Relaxed structures from a DFT study of these cases:
- (dimethylamino)dimethyl(3,3,3-trifluoropropyl)silane adsorbed on amorphous Si3N4 with 4.3 NH2 and 4.3 NH per nm²
- the reaction N-H* + SiMe2(C2H4CF3)(NMe2) → N-SiMe2(C2H4CF3)* + HNMe2 (SiMe2(C2H4CF3)(NMe2) = (dimethylamino)dimethyl(3,3,3-trifluoropropyl)silane) on amorphous Si3N4 with 4.3 NH2 and 4.3 NH per nm²

They can include metastable forms and reference structures, such as a clean host or a free molecule. Learned potentials proposed many of the starting structures, and made any amorphous part.

A slab (C7F3H44N47Si32), relaxed in r2SCAN+rVV10 with the first 39 atoms held:
133
Lattice="10.7284 0 0 0.5929 10.8538 0 0 0 32.5" pbc="T T F"
H 2.188 4.547 6
H 5.754 2.33 6.18
H 10.494 4.26 6.169
H 3.997 7.335 6.398
H 6.981 8.052 6.418
H 3.483 2.948 6.589
H 6.258 10.457 6.727
H 5.228 4.858 6.786
Si 1.007 4.578 6.898
H 1.956 8.568 7.009
H 10.335 1.802 7.178
N 3.734 6.919 7.282
Si 5.192 1.868 7.478
N 3.711 2.662 7.536
N 8.811 6.255 7.483
H 2.967 10.382 7.474
N 5.474 0.144 7.553
H 8.732 0.884 7.606
H 11.187 8.916 7.608
N 0.959 6.191 7.706
Si 7.428 7.49 7.714
N 8.138 0.096 7.828
Si 4.791 5.75 7.882
Si 2.231 7.385 7.867
N 10.335 8.554 8.019
N 1.193 3.546 8.276
Si 10.277 6.88 8.401
N 3.258 10.443 8.433
Si 10.619 2.415 8.501
N 6.178 6.616 8.522
Si 6.696 0.455 8.708
N 6.376 2.136 8.84
Si 2.89 3.427 8.774
Si 9.291 9.658 8.783
Si 8.696 4.95 8.914
N 7.897 8.588 8.904
N 9.094 3.269 8.985
N 3.942 4.813 9.137
N 2.371 7.853 9.543
Si 2.264 0.795 9.617
N 0.543 1.14 9.56
Si 3.486 9.26 9.63
Si 7.495 3.03 9.839
N 9.797 5.967 9.785
N 7.276 4.742 9.895
N 3.077 2.264 10.002
N 4.981 8.626 9.999
Si 6.639 8.918 10.04
Si 6.423 6.201 10.216
N 7.102 10.531 10.343
N 9.645 10.528 10.311
Si 3.919 5.094 10.822
N 3.431 10.56 10.808
Si 10.527 0.269 10.893
Si 1.968 7.067 11.103
N 7.03 7.592 11.107
N 5.011 6.281 11.241
N 2.296 5.342 11.276
Si 10.037 5.745 11.442
N 7.782 2.46 11.46
Si 8.426 10.341 11.506
Si 3.654 2.449 11.626
N 4.641 3.791 11.601
Si 4.707 7.941 11.617
N 0.974 9.679 11.586
N 10.52 4.105 11.79
N 0.384 7.052 11.757
N 3.039 7.994 12.139
N 4.74 1.268 12.242
N 10.481 1.357 12.268
Si 9.429 2.775 12.265
Si 4.381 10.704 12.264
Si 1.445 4.255 12.38
Si 10.645 8.581 12.41
N 8.968 8.866 12.361
Si 6.447 1.772 12.55
H 5.056 4.054 12.487
N 8.744 6.034 12.525
Si 7.929 7.516 12.545
N 2.227 2.704 12.594
N 5.256 9.275 12.597
Si 2.146 9.37 12.826
N 7.383 0.385 12.894
Si 1.267 1.398 13.228
H 8.566 5.306 13.211
N 2.943 10.834 13.316
H 5.811 9.128 13.434
H 7.868 10.677 13.726
N 6.207 2.794 13.899
N 9.004 3.239 13.887
N 0.86 8.83 13.857
N 1.462 4.956 13.962
N 7.059 7.664 14.042
H 6.823 3.553 14.141
H 0.859 5.76 14.087
H 5.299 2.85 14.331
F 4.771 5.586 14.321
H 6.436 6.9 14.266
H 8.488 2.542 14.412
H 9.847 3.448 14.413
H 1.303 4.282 14.703
H 0.91 8.236 14.677
N 0.774 1.811 14.84
H 7.656 7.826 14.843
H 10.685 1.297 15.145
H 2.637 6.61 15.162
H 1.51 1.649 15.518
C 4.415 5.657 15.627
H 3.954 7.7 15.595
H 9.471 8.696 15.558
H 9.877 6.253 15.679
C 3.446 6.773 15.877
F 3.931 4.444 15.96
H 2.313 9.927 16.117
F 5.574 5.806 16.322
C 10.401 6.405 16.633
C 9.932 8.756 16.551
H 10.359 9.755 16.631
H 0.455 5.649 16.703
N 10.965 7.743 16.691
C 2.256 9.795 17.201
C 2.951 6.807 17.321
H 9.141 8.651 17.311
H 9.671 6.22 17.436
H 2.572 5.82 17.605
H 3.258 9.944 17.613
H 1.623 10.589 17.605
Si 1.632 8.098 17.669
H 3.787 7.007 18.001
C 1.25 8.04 19.502
H 0.911 7.047 19.808
H 11.191 8.751 19.762
H 2.129 8.288 20.104

A slab (H28N46Si31), relaxed in r2SCAN+rVV10 with the first 39 atoms held:
105
Lattice="10.7284 0 0 0.5929 10.8538 0 0 0 32.5" pbc="T T F"
H 2.188 4.547 6
H 5.754 2.33 6.18
H 10.494 4.26 6.169
H 3.997 7.335 6.398
H 6.981 8.052 6.418
H 3.483 2.948 6.589
H 6.258 10.457 6.727
H 5.228 4.858 6.786
Si 1.007 4.578 6.898
H 1.956 8.568 7.009
H 10.335 1.802 7.178
N 3.734 6.919 7.282
Si 5.192 1.868 7.478
N 3.711 2.662 7.536
N 8.811 6.255 7.483
H 2.967 10.382 7.474
N 5.474 0.144 7.553
H 8.732 0.884 7.606
H 11.187 8.916 7.608
N 0.959 6.191 7.706
Si 7.428 7.49 7.714
N 8.138 0.096 7.828
Si 4.791 5.75 7.882
Si 2.231 7.385 7.867
N 10.335 8.554 8.019
N 1.193 3.546 8.276
Si 10.277 6.88 8.401
N 3.258 10.443 8.433
Si 10.619 2.415 8.501
N 6.178 6.616 8.522
Si 6.696 0.455 8.708
N 6.376 2.136 8.84
Si 2.89 3.427 8.774
Si 9.291 9.658 8.783
Si 8.696 4.95 8.914
N 7.897 8.588 8.904
N 9.094 3.269 8.985
N 3.942 4.813 9.137
N 2.371 7.853 9.543
Si 2.261 0.795 9.616
N 0.538 1.137 9.562
Si 3.485 9.261 9.629
Si 7.496 3.029 9.838
N 9.803 5.96 9.787
N 7.274 4.741 9.892
N 3.076 2.261 9.997
N 4.979 8.625 9.998
Si 6.638 8.917 10.039
Si 6.423 6.199 10.215
N 7.101 10.53 10.344
N 9.643 10.519 10.316
Si 3.916 5.099 10.822
N 3.425 10.559 10.807
Si 10.523 0.268 10.897
Si 1.962 7.07 11.101
N 7.036 7.589 11.098
N 5.012 6.284 11.249
N 2.29 5.347 11.266
Si 10.04 5.743 11.45
N 7.787 2.46 11.458
Si 8.423 10.338 11.511
Si 3.652 2.448 11.621
N 4.63 3.793 11.596
Si 4.699 7.945 11.614
N 0.963 9.683 11.612
N 10.53 4.113 11.83
N 11.109 7.057 11.759
N 3.033 7.995 12.141
N 4.74 1.269 12.239
N 10.478 1.355 12.269
Si 9.434 2.774 12.274
Si 4.377 10.706 12.262
Si 1.468 4.262 12.396
Si 10.635 8.577 12.423
N 8.957 8.863 12.376
Si 6.447 1.775 12.541
H 5.077 4.028 12.476
N 8.731 6.025 12.515
Si 7.918 7.508 12.541
N 2.222 2.693 12.581
N 5.262 9.277 12.586
Si 2.144 9.367 12.838
N 7.383 0.39 12.898
Si 1.268 1.397 13.225
H 8.579 5.318 13.226
N 2.944 10.831 13.316
H 5.769 9.122 13.45
H 7.845 10.671 13.72
N 6.192 2.853 13.843
N 9.003 3.204 13.906
N 0.858 8.815 13.877
N 1.611 4.976 13.957
N 7.028 7.633 14.031
H 1.277 5.921 14.073
H 6.901 3.481 14.188
H 6.361 6.896 14.227
H 8.558 2.449 14.418
H 5.354 2.802 14.396
H 9.848 3.439 14.419
H 0.964 8.148 14.627
H 1.365 4.396 14.747
N 0.779 1.819 14.834
H 7.616 7.754 14.846
H 10.715 1.277 15.159
H 1.529 1.691 15.504
